Relaxed structures: Fm-3m Al(110) on Pnma Nb2C(100)

11 cells of Al(110) on 8 of Nb2C(100), with [2-21] along [011]; the film is strained by +1.7% and −2.0% in the plane and +0.3% along its normal. The learned potential PET-MAD placed the film on the substrate, for up to three pairs of terminations. DFT then relaxed up to 6 Å on each side of the interface, with the rest of the substrate held and the rest of the film rigid, and the same atoms of each slab alone.

The interface (Al99C48Nb96), relaxed in r2SCAN+rVV10:
243
Lattice="6.1757 9.9283 0 -6.1757 9.9283 0 0 0 43.2" pbc="T T F"
Nb -0.769 3.663 7.608
Nb -3.857 8.627 7.608
Nb -0.769 8.627 7.608
Nb 2.319 8.627 7.608
Nb -3.857 13.591 7.608
Nb -0.769 13.591 7.608
Nb 2.319 13.591 7.608
Nb -0.769 18.555 7.608
C 0.776 2.401 8.182
C -2.312 7.365 8.182
C 0.776 7.365 8.182
C 3.864 7.365 8.182
C -2.312 12.329 8.182
C 0.776 12.329 8.182
C 3.864 12.329 8.182
C 0.776 17.293 8.182
Nb -0.768 6.09 9.048
Nb 2.32 6.09 9.048
Nb -3.856 11.054 9.048
Nb -0.768 11.054 9.048
Nb 2.32 11.054 9.048
Nb 5.408 11.054 9.048
Nb -0.768 16.018 9.048
Nb 2.32 16.018 9.048
Nb 0.774 3.662 10.147
Nb -2.313 8.627 10.147
Nb 0.774 8.627 10.147
Nb 3.862 8.627 10.147
Nb -2.313 13.591 10.147
Nb 0.774 13.591 10.147
Nb 3.862 13.591 10.147
Nb 0.774 18.555 10.147
C -0.771 4.945 10.971
C 2.317 4.945 10.971
C -3.859 9.909 10.971
C -0.771 9.909 10.971
C 2.317 9.909 10.971
C 5.405 9.909 10.971
C -0.771 14.873 10.971
C 2.317 14.873 10.971
Nb -2.316 6.202 11.801
Nb 0.772 6.202 11.801
Nb -5.404 11.166 11.801
Nb -2.316 11.166 11.801
Nb 0.772 11.166 11.801
Nb 3.86 11.166 11.801
Nb -2.316 16.13 11.801
Nb 0.772 16.13 11.801
Nb -0.772 3.74 12.819
Nb 2.316 3.74 12.819
Nb -3.86 8.705 12.819
Nb -0.772 8.705 12.819
Nb 2.316 8.705 12.819
Nb 5.404 8.705 12.819
Nb -0.772 13.669 12.819
Nb 2.316 13.669 12.819
C -2.316 5.015 13.676
C 0.772 5.015 13.676
C -5.404 9.979 13.676
C -2.316 9.979 13.676
C 0.772 9.979 13.676
C 3.86 9.979 13.676
C -2.316 14.943 13.676
C 0.772 14.943 13.676
Nb -0.772 1.32 14.542
Nb -3.86 6.284 14.542
Nb -0.772 6.284 14.542
Nb 2.316 6.284 14.542
Nb -3.86 11.249 14.542
Nb -0.772 11.248 14.542
Nb 2.316 11.249 14.542
Nb -0.772 16.213 14.542
Nb -2.316 3.802 15.564
Nb 0.772 3.802 15.564
Nb -5.404 8.766 15.564
Nb -2.316 8.766 15.564
Nb 0.772 8.766 15.564
Nb 3.86 8.766 15.564
Nb -2.316 13.73 15.564
Nb 0.772 13.73 15.564
C -0.772 2.533 16.43
C -3.86 7.497 16.43
C -0.772 7.497 16.43
C 2.316 7.497 16.43
C -3.86 12.461 16.43
C -0.772 12.461 16.43
C 2.316 12.461 16.43
C -0.772 17.425 16.43
Nb 0.772 1.258 17.287
Nb -2.316 6.223 17.287
Nb 0.772 6.223 17.287
Nb 3.86 6.222 17.287
Nb -2.316 11.187 17.287
Nb 0.772 11.187 17.287
Nb 3.86 11.187 17.287
Nb 0.772 16.151 17.287
Nb -0.773 3.693 18.297
Nb -3.867 8.669 18.309
Nb -0.776 8.674 18.3
Nb 2.316 8.67 18.295
Nb -3.862 13.619 18.298
Nb -0.771 13.633 18.304
Nb 2.312 13.635 18.302
Nb -0.767 18.593 18.305
C 0.775 2.405 19.148
C 0.767 7.404 19.146
C -2.326 7.397 19.159
C 3.864 7.399 19.156
C -2.319 12.34 19.153
C 3.862 12.346 19.156
C 0.763 12.361 19.159
C 0.769 17.329 19.168
Nb -0.778 6.125 19.98
Nb 2.313 6.124 19.975
Nb -3.861 11.081 20.044
Nb -0.775 11.094 20.029
Nb 2.304 11.094 20.001
Nb 5.412 11.077 20.023
Nb -0.767 16.057 20.03
Nb 2.295 16.059 20.024
Nb 0.748 3.596 21.025
Nb -2.308 8.616 21.049
Nb 0.758 8.605 21.038
Nb -2.313 13.526 21.038
Nb 3.842 13.553 21.038
Nb 3.855 8.609 21.05
Nb 0.765 13.57 21.068
Nb 0.777 18.514 21.09
C -0.781 4.87 21.844
C 2.291 4.867 21.791
C -3.85 9.86 21.938
C -0.778 9.893 21.936
C 2.306 9.879 21.866
C 5.421 9.853 21.913
C -0.787 14.84 21.887
C 2.286 14.844 21.906
Nb 0.753 6.104 22.695
Nb -2.294 6.158 22.661
Nb 3.767 6.154 22.664
Nb 3.857 11.132 22.723
Nb -2.307 11.06 22.849
Nb 0.784 11.108 22.799
Nb -5.391 11.047 22.909
Nb 0.74 15.989 22.991
Al -0.746 8.45 23.428
Al 2.256 8.518 23.442
Al -3.843 13.509 23.374
Al -0.825 13.466 23.437
Al -0.727 3.567 23.48
Al -3.859 8.459 23.482
Al 2.374 13.487 23.475
Al -0.835 18.434 23.531
Al -1.424 15.679 25.039
Al -3.352 6.201 25.063
Al -0.684 6.171 25.09
Al 2.416 11.022 25.098
Al 5.157 11.083 25.095
Al 2.058 5.731 25.184
Al -0.298 11.665 25.471
Al -4.738 9.973 25.559
Al 0.776 14.331 25.562
Al 1.687 2.725 25.727
Al 0.58 17.282 25.793
Al -2.131 3.713 25.865
Al 3.18 8.304 25.909
Al -0.964 9.023 25.958
Al -2.603 10.999 27.044
Al -1.976 13.702 26.954
Al 0.211 4.64 27.208
Al 0.834 7.289 27.195
Al -3.226 8.179 27.182
Al 5.323 9.241 27.239
Al 1.308 9.995 27.301
Al 1.898 12.639 27.326
Al -0.366 1.988 27.44
Al 2.429 15.408 27.478
Al -1.481 16.412 27.46
Al -0.423 11.859 28.623
Al -2.035 3.723 28.735
Al 2.45 5.502 28.675
Al -1.45 6.457 28.698
Al 3.004 8.254 28.74
Al -0.955 9.131 28.739
Al -4.79 10.054 28.679
Al -4.204 12.751 28.652
Al 0.172 14.524 28.704
Al 0.764 17.282 28.736
Al 3.574 10.93 28.782
Al -0.354 1.921 30.164
Al 0.207 4.628 30.164
Al 0.769 7.336 30.164
Al -3.161 8.239 30.164
Al 5.26 9.141 30.164
Al 1.33 10.044 30.164
Al -2.6 10.946 30.164
Al 1.892 12.752 30.164
Al -2.038 13.654 30.164
Al 2.453 15.459 30.164
Al -1.477 16.362 30.164
Al -2.039 3.724 31.607
Al 2.453 5.529 31.607
Al -1.477 6.432 31.607
Al 3.014 8.237 31.607
Al -0.916 9.14 31.607
Al -4.846 10.042 31.607
Al 3.576 10.945 31.607
Al -0.355 11.847 31.607
Al -4.285 12.75 31.607
Al 0.207 14.555 31.607
Al 0.768 17.263 31.607
Al -0.353 1.918 32.975
Al 0.208 4.626 32.975
Al 0.77 7.333 32.975
Al -3.16 8.236 32.975
Al 5.261 9.139 32.975
Al 1.331 10.041 32.975
Al -2.599 10.944 32.975
Al 1.892 12.749 32.975
Al -2.038 13.652 32.975
Al 2.454 15.457 32.975
Al -1.476 16.359 32.975
Al -2.038 3.715 34.454
Al 2.454 5.521 34.454
Al -1.476 6.423 34.454
Al 3.015 8.228 34.454
Al -0.915 9.131 34.454
Al -4.845 10.033 34.454
Al 3.577 10.936 34.454
Al -0.353 11.838 34.454
Al -4.283 12.741 34.454
Al 0.208 14.546 34.454
Al 0.769 17.254 34.454
Al -0.353 1.908 35.771
Al 0.209 4.616 35.771
Al 0.77 7.323 35.771
Al -3.16 8.226 35.771
Al 5.262 9.128 35.771
Al 1.332 10.031 35.771
Al -2.598 10.934 35.771
Al 1.893 12.739 35.771
Al -2.037 13.641 35.771
Al 2.455 15.446 35.771
Al -1.475 16.349 35.771

The strained slab of Fm-3m Al(110) alone (Al99), relaxed in r2SCAN+rVV10:
99
Lattice="6.1757 9.9283 0 -6.1757 9.9283 0 0 0 25.6" pbc="T T F"
Al -0.397 1.908 7.157
Al 0.164 4.615 7.157
Al 0.726 7.323 7.157
Al -3.204 8.226 7.157
Al 5.217 9.128 7.157
Al 1.287 10.031 7.157
Al -2.643 10.933 7.157
Al 1.849 12.738 7.157
Al -2.081 13.641 7.157
Al 2.41 15.446 7.157
Al -1.52 16.349 7.157
Al -2.081 3.714 8.479
Al 2.41 5.519 8.479
Al -1.52 6.421 8.479
Al 2.971 8.226 8.479
Al -0.959 9.129 8.479
Al -4.888 10.031 8.479
Al 3.533 10.934 8.479
Al -0.397 11.837 8.479
Al -4.327 12.739 8.479
Al 0.164 14.544 8.479
Al 0.726 17.252 8.479
Al -0.397 1.91 9.96
Al 0.164 4.617 9.96
Al 0.726 7.325 9.96
Al -3.204 8.228 9.96
Al 5.217 9.13 9.96
Al 1.287 10.033 9.96
Al -2.643 10.935 9.96
Al 1.849 12.741 9.96
Al -2.081 13.643 9.96
Al 2.41 15.448 9.96
Al -1.52 16.351 9.96
Al -2.081 3.717 11.356
Al 2.41 5.522 11.356
Al -1.52 6.425 11.356
Al 2.972 8.23 11.356
Al -0.958 9.133 11.356
Al -4.888 10.035 11.356
Al 3.533 10.938 11.356
Al -0.397 11.84 11.356
Al -4.327 12.743 11.356
Al 0.164 14.548 11.356
Al 0.726 17.256 11.356
Al -0.396 1.915 12.789
Al 0.165 4.623 12.789
Al 0.727 7.33 12.789
Al -3.203 8.233 12.789
Al 5.218 9.135 12.789
Al 1.288 10.038 12.789
Al -2.642 10.941 12.789
Al 1.849 12.746 12.789
Al -2.08 13.648 12.789
Al 2.411 15.453 12.789
Al -1.519 16.356 12.789
Al -2.081 3.718 14.232
Al 2.41 5.523 14.232
Al -1.52 6.426 14.232
Al 2.972 8.231 14.232
Al -0.958 9.134 14.232
Al -4.888 10.036 14.232
Al 3.533 10.939 14.232
Al -0.397 11.841 14.232
Al -4.327 12.744 14.232
Al 0.165 14.549 14.232
Al 0.726 17.257 14.232
Al -0.396 1.912 15.6
Al 0.166 4.62 15.6
Al 0.727 7.328 15.6
Al -3.203 8.23 15.6
Al 5.219 9.133 15.6
Al 1.289 10.035 15.6
Al -2.641 10.938 15.6
Al 1.85 12.743 15.6
Al -2.08 13.646 15.6
Al 2.412 15.451 15.6
Al -1.518 16.353 15.6
Al -2.08 3.71 17.079
Al 2.412 5.515 17.079
Al -1.518 6.417 17.079
Al 2.973 8.222 17.079
Al -0.957 9.125 17.079
Al -4.887 10.028 17.079
Al 3.534 10.93 17.079
Al -0.396 11.833 17.079
Al -4.326 12.735 17.079
Al 0.166 14.54 17.079
Al 0.727 17.248 17.079
Al -0.395 1.902 18.396
Al 0.166 4.61 18.396
Al 0.728 7.317 18.396
Al -3.202 8.22 18.396
Al 5.219 9.123 18.396
Al 1.289 10.025 18.396
Al -2.641 10.928 18.396
Al 1.851 12.733 18.396
Al -2.079 13.635 18.396
Al 2.412 15.441 18.396
Al -1.518 16.343 18.396

The interface (Al99C48Nb96), relaxed in r2SCAN+rVV10:
243
Lattice="6.1757 9.9283 0 -6.1757 9.9283 0 0 0 43.2" pbc="T T F"
Nb 0.775 3.639 7.576
Nb -2.313 8.603 7.576
Nb 0.775 8.603 7.576
Nb 3.863 8.603 7.576
Nb -2.313 13.567 7.576
Nb 0.775 13.567 7.576
Nb 3.863 13.567 7.576
Nb 0.775 18.531 7.576
C -0.771 4.913 8.159
C 2.316 4.913 8.159
C -3.859 9.877 8.159
C -0.771 9.877 8.159
C 2.316 9.877 8.159
C 5.404 9.877 8.159
C -0.772 14.841 8.159
C 2.316 14.841 8.159
Nb -2.316 6.149 9.031
Nb 0.772 6.149 9.031
Nb -5.404 11.113 9.031
Nb -2.316 11.113 9.031
Nb 0.772 11.113 9.031
Nb 3.86 11.113 9.031
Nb -2.316 16.077 9.031
Nb 0.772 16.077 9.031
Nb -0.772 3.706 10.119
Nb -3.86 8.671 10.119
Nb -0.772 8.671 10.119
Nb 2.316 8.671 10.119
Nb -3.86 13.635 10.119
Nb -0.772 13.635 10.119
Nb 2.316 13.635 10.119
Nb -0.772 18.599 10.119
C -2.317 5.025 10.916
C 0.771 5.025 10.916
C -5.405 9.989 10.916
C -2.317 9.989 10.916
C 0.771 9.989 10.916
C 3.859 9.989 10.916
C -2.317 14.954 10.916
C 0.771 14.954 10.916
Nb -0.772 1.32 11.775
Nb -3.86 6.284 11.775
Nb -0.772 6.284 11.775
Nb 2.316 6.284 11.775
Nb -3.86 11.248 11.775
Nb -0.772 11.248 11.775
Nb 2.316 11.248 11.775
Nb -0.772 16.212 11.775
Nb -2.316 3.802 12.798
Nb 0.772 3.802 12.798
Nb -5.404 8.766 12.798
Nb -2.316 8.766 12.798
Nb 0.772 8.766 12.798
Nb 3.86 8.766 12.798
Nb -2.316 13.73 12.798
Nb 0.772 13.73 12.798
C -0.772 2.533 13.664
C -3.86 7.497 13.664
C -0.772 7.497 13.664
C 2.316 7.497 13.664
C -3.86 12.461 13.664
C -0.772 12.461 13.664
C 2.316 12.461 13.664
C -0.772 17.425 13.664
Nb 0.772 1.258 14.521
Nb -2.316 6.223 14.521
Nb 0.772 6.223 14.521
Nb 3.86 6.222 14.521
Nb -2.316 11.187 14.521
Nb 0.772 11.187 14.521
Nb 3.86 11.187 14.521
Nb 0.772 16.151 14.521
Nb -0.772 3.706 15.529
Nb -3.86 8.67 15.529
Nb -0.772 8.67 15.529
Nb 2.316 8.67 15.529
Nb -3.86 13.634 15.529
Nb -0.772 13.634 15.529
Nb 2.316 13.634 15.529
Nb -0.772 18.598 15.529
C 0.772 2.431 16.386
C -2.316 7.395 16.386
C 0.772 7.395 16.386
C 3.86 7.395 16.386
C -2.316 12.36 16.386
C 0.772 12.36 16.386
C 3.86 12.36 16.386
C 0.772 17.324 16.386
Nb -0.772 6.126 17.252
Nb 2.316 6.126 17.252
Nb -3.86 11.09 17.252
Nb -0.772 11.09 17.252
Nb 2.316 11.09 17.252
Nb 5.404 11.09 17.252
Nb -0.772 16.054 17.252
Nb 2.316 16.054 17.252
Nb 0.774 3.651 18.283
Nb -2.316 8.597 18.264
Nb 0.785 8.613 18.272
Nb 3.862 8.612 18.279
Nb -2.328 13.579 18.271
Nb 0.781 13.576 18.266
Nb 3.876 13.574 18.285
Nb 0.765 18.534 18.262
C -3.862 9.872 19.118
C -0.761 9.881 19.122
C 2.322 9.88 19.149
C 5.398 9.892 19.133
C 2.333 14.847 19.144
C -0.767 14.861 19.117
C -0.767 4.914 19.164
C 2.31 4.912 19.163
Nb -2.315 11.154 19.94
Nb -2.305 6.182 20.03
Nb 0.774 6.209 20.002
Nb -5.4 11.161 19.963
Nb 0.789 11.153 20.003
Nb 3.853 11.161 20.004
Nb -2.321 16.122 19.979
Nb 0.789 16.118 19.99
Nb -0.768 8.692 20.949
Nb -0.759 13.679 20.946
Nb 2.279 3.742 21.05
Nb -0.728 3.76 21.044
Nb -3.871 8.689 20.965
Nb 2.336 8.713 21.015
Nb 5.414 8.712 20.992
Nb 2.317 13.664 20.985
C -5.38 9.969 21.808
C -2.333 9.959 21.763
C 0.775 9.962 21.829
C 0.793 14.927 21.835
C -2.312 14.954 21.809
C -2.305 5.005 21.878
C 0.768 5.038 21.886
C 3.874 10.005 21.87
Nb -0.706 1.316 22.67
Nb -3.839 11.195 22.702
Nb -0.821 11.181 22.659
Nb -0.762 16.186 22.708
Nb 2.326 6.206 22.782
Nb -0.745 6.135 22.876
Nb 2.319 16.124 22.867
Nb 2.298 11.083 22.981
Al -2.261 8.634 23.326
Al -2.103 13.559 23.308
Al 0.711 8.554 23.381
Al 3.959 8.626 23.424
Al -5.335 8.653 23.45
Al 3.698 13.494 23.357
Al 0.739 13.551 23.45
Al 2.131 3.905 24.881
Al -0.435 4.006 24.928
Al 0.178 10.772 25.034
Al -5.284 11.279 25.081
Al 4.371 11.297 25.051
Al 0.533 16.133 25.081
Al -2.227 16.264 25.093
Al -2.516 10.8 25.184
Al 1.125 6.577 25.36
Al -3.156 5.091 25.502
Al 2.352 9.346 25.529
Al -2.984 7.774 25.656
Al 2.119 12.421 25.784
Al -0.543 18.751 25.846
Al -1.387 13.41 25.882
Al -0.396 8.829 26.906
Al -1.037 6.09 26.974
Al -1.632 3.317 27.21
Al -4.356 9.745 27.168
Al -3.763 12.406 27.233
Al 0.747 14.332 27.239
Al 2.903 5.168 27.29
Al 3.513 7.8 27.362
Al 0.105 11.568 27.448
Al 1.202 17.013 27.423
Al 3.996 10.55 27.454
Al 1.145 7 28.547
Al 0.631 4.3 28.643
Al -2.6 7.904 28.59
Al -2.135 10.592 28.647
Al 0.139 1.621 28.659
Al -3.205 5.221 28.669
Al 1.746 9.667 28.673
Al 2.348 12.44 28.717
Al -1.575 13.347 28.712
Al -0.438 18.751 28.721
Al -1.004 16.021 28.781
Al -1.572 3.399 30.148
Al 2.92 5.204 30.148
Al -1.01 6.107 30.148
Al 3.481 7.912 30.148
Al -0.449 8.814 30.148
Al -4.379 9.717 30.148
Al 4.042 10.619 30.148
Al 0.112 11.522 30.148
Al -3.818 12.425 30.148
Al 0.674 14.23 30.148
Al 1.235 16.937 30.148
Al 0.112 1.592 31.591
Al 0.673 4.3 31.591
Al 1.235 7.007 31.591
Al -2.695 7.91 31.591
Al 1.796 9.715 31.591
Al -2.134 10.618 31.591
Al 2.357 12.423 31.591
Al -1.573 13.325 31.591
Al 2.919 15.131 31.591
Al -1.011 16.033 31.591
Al -0.45 18.741 31.591
Al -1.571 3.396 32.958
Al 2.92 5.201 32.958
Al -1.01 6.104 32.958
Al 3.482 7.909 32.958
Al -0.448 8.812 32.958
Al -4.378 9.714 32.958
Al 4.043 10.617 32.958
Al 0.113 11.519 32.958
Al -3.817 12.422 32.958
Al 0.674 14.227 32.958
Al 1.236 16.935 32.958
Al 0.113 1.583 34.437
Al 0.674 4.291 34.437
Al 1.236 6.999 34.437
Al -2.694 7.901 34.437
Al 1.797 9.706 34.437
Al -2.133 10.609 34.437
Al 2.359 12.414 34.437
Al -1.571 13.317 34.437
Al 2.92 15.122 34.437
Al -1.01 16.024 34.437
Al -0.448 18.732 34.437
Al -1.571 3.386 35.754
Al 2.921 5.191 35.754
Al -1.009 6.094 35.754
Al 3.482 7.899 35.754
Al -0.448 8.801 35.754
Al -4.378 9.704 35.754
Al 4.044 10.607 35.754
Al 0.114 11.509 35.754
Al -3.816 12.412 35.754
Al 0.675 14.217 35.754
Al 1.237 16.924 35.754
